Relaxed structures from a DFT study of CH3N adsorbed on Al-terminated γ-TiAl(110)

They can include metastable forms and reference structures, such as a clean host or a free molecule. Learned potentials proposed many of the starting structures, and made any amorphous part.

A slab (Al48CH3NTi36), relaxed in rev-vdW-DF2 with the first 48 atoms held:
89
Lattice="12.1905 0 0 -4.0635 11.2331 0 0 0 25" pbc="T T F"
Al 0 1.404 6
Al 4.064 1.404 6
Al 8.127 1.404 6
Al 0 4.212 6
Al 4.064 4.212 6
Al 8.127 4.212 6
Al 0 7.021 6
Al 4.064 7.021 6
Al 8.127 7.021 6
Al 0 9.829 6
Al 4.064 9.829 6
Al 8.127 9.829 6
Ti 2.032 0 7.404
Ti 6.095 0 7.404
Ti 10.159 0 7.404
Ti 2.032 2.808 7.404
Ti 6.095 2.808 7.404
Ti 10.159 2.808 7.404
Ti -2.032 5.617 7.404
Ti 2.032 5.617 7.404
Ti 6.095 5.617 7.404
Ti -2.032 8.425 7.404
Ti 2.032 8.425 7.404
Ti 6.095 8.425 7.404
Al 0 1.404 8.808
Al 4.064 1.404 8.808
Al 8.127 1.404 8.808
Al 0 4.212 8.808
Al 4.064 4.212 8.808
Al 8.127 4.212 8.808
Al 0 7.021 8.808
Al 4.064 7.021 8.808
Al 8.127 7.021 8.808
Al 0 9.829 8.808
Al 4.064 9.829 8.808
Al 8.127 9.829 8.808
Ti 2.032 0 10.212
Ti 6.095 0 10.212
Ti 10.159 0 10.212
Ti 2.032 2.808 10.212
Ti 6.095 2.808 10.212
Ti 10.159 2.808 10.212
Ti -2.032 5.617 10.212
Ti 2.032 5.617 10.212
Ti 6.095 5.617 10.212
Ti -2.032 8.425 10.212
Ti 2.032 8.425 10.212
Ti 6.095 8.425 10.212
Al -0.009 1.422 11.611
Al -0.001 4.225 11.631
Al 4.066 4.201 11.633
Al 8.133 4.21 11.626
Al 0.003 7.027 11.639
Al 4.071 7.02 11.625
Al 8.126 7.016 11.625
Al 8.118 9.813 11.61
Al 4.071 1.388 11.672
Al 8.122 1.383 11.65
Al 0.01 9.844 11.672
Al 4.059 9.851 11.651
Ti 1.92 0 12.96
Ti 10.221 0.002 13.038
Ti 2.012 2.816 13.047
Ti 6.141 2.808 13.014
Ti 10.163 2.814 13.029
Ti 2.055 5.618 13.035
Ti 6.101 5.608 13.03
Ti 10.145 5.622 13.044
Ti -2.052 8.419 13.046
Ti 2.078 8.419 13.01
Ti 6.098 8.426 13.027
Ti 6.015 0 13.301
Al -0.001 1.42 14.37
Al 8.183 1.408 14.365
Al 3.9 1.518 14.441
Al -0.001 4.228 14.355
Al 4.096 4.225 14.361
Al 8.135 4.211 14.364
Al 0.032 6.999 14.356
Al 4.081 7.021 14.363
Al 8.116 7.016 14.356
Al -0.151 9.711 14.436
Al 4.12 9.826 14.366
Al 8.128 9.817 14.366
N 4.797 0.001 15.109
C 5.4 0.002 16.456
H 6.037 0.893 16.601
H 1.978 10.348 16.6
H 4.626 -0.001 17.244

A slab (Al48CH3NTi36), relaxed in rev-vdW-DF2 with the first 48 atoms held:
89
Lattice="12.1905 0 0 -4.0635 11.2331 0 0 0 25" pbc="T T F"
Al 0 1.404 6
Al 4.064 1.404 6
Al 8.127 1.404 6
Al 0 4.212 6
Al 4.064 4.212 6
Al 8.127 4.212 6
Al 0 7.021 6
Al 4.064 7.021 6
Al 8.127 7.021 6
Al 0 9.829 6
Al 4.064 9.829 6
Al 8.127 9.829 6
Ti 2.032 0 7.404
Ti 6.095 0 7.404
Ti 10.159 0 7.404
Ti 2.032 2.808 7.404
Ti 6.095 2.808 7.404
Ti 10.159 2.808 7.404
Ti -2.032 5.617 7.404
Ti 2.032 5.617 7.404
Ti 6.095 5.617 7.404
Ti -2.032 8.425 7.404
Ti 2.032 8.425 7.404
Ti 6.095 8.425 7.404
Al 0 1.404 8.808
Al 4.064 1.404 8.808
Al 8.127 1.404 8.808
Al 0 4.212 8.808
Al 4.064 4.212 8.808
Al 8.127 4.212 8.808
Al 0 7.021 8.808
Al 4.064 7.021 8.808
Al 8.127 7.021 8.808
Al 0 9.829 8.808
Al 4.064 9.829 8.808
Al 8.127 9.829 8.808
Ti 2.032 0 10.212
Ti 6.095 0 10.212
Ti 10.159 0 10.212
Ti 2.032 2.808 10.212
Ti 6.095 2.808 10.212
Ti 10.159 2.808 10.212
Ti -2.032 5.617 10.212
Ti 2.032 5.617 10.212
Ti 6.095 5.617 10.212
Ti -2.032 8.425 10.212
Ti 2.032 8.425 10.212
Ti 6.095 8.425 10.212
Al -0.002 1.408 11.628
Al 4.064 1.405 11.64
Al 8.129 1.399 11.628
Al 0.004 4.213 11.632
Al 4.059 4.207 11.638
Al 8.128 4.227 11.635
Al 0.009 7.023 11.624
Al 4.053 7.018 11.633
Al 8.128 7.021 11.648
Al 0.004 9.838 11.636
Al 4.059 9.826 11.635
Al 8.127 9.815 11.636
Ti 2.001 0.001 13.041
Ti 6.131 2.811 13.042
Ti 10.142 2.818 13.025
Ti 6.112 11.22 13.026
Ti 2.017 2.819 13.059
Ti -1.996 5.621 13.065
Ti 2.022 5.609 13.105
Ti 6.068 5.612 13.07
Ti -1.996 8.431 13.066
Ti 2.021 8.432 13.106
Ti 6.067 8.419 13.069
Ti 2.046 11.223 13.059
Al -0.019 1.399 14.362
Al 4.063 1.407 14.355
Al 8.145 1.407 14.362
Al -0.04 4.173 14.362
Al 4.098 4.165 14.358
Al 8.136 4.23 14.358
Al -0.043 7.024 14.388
Al 4.106 7.016 14.395
Al 8.133 7.021 14.357
Al 8.123 9.812 14.358
Al -0.033 9.882 14.36
Al 4.103 9.863 14.36
N 2.045 7.022 14.669
C 1.985 7.019 16.155
H 0.938 7.07 16.534
H 2.417 6.092 16.573
H 2.499 7.901 16.58
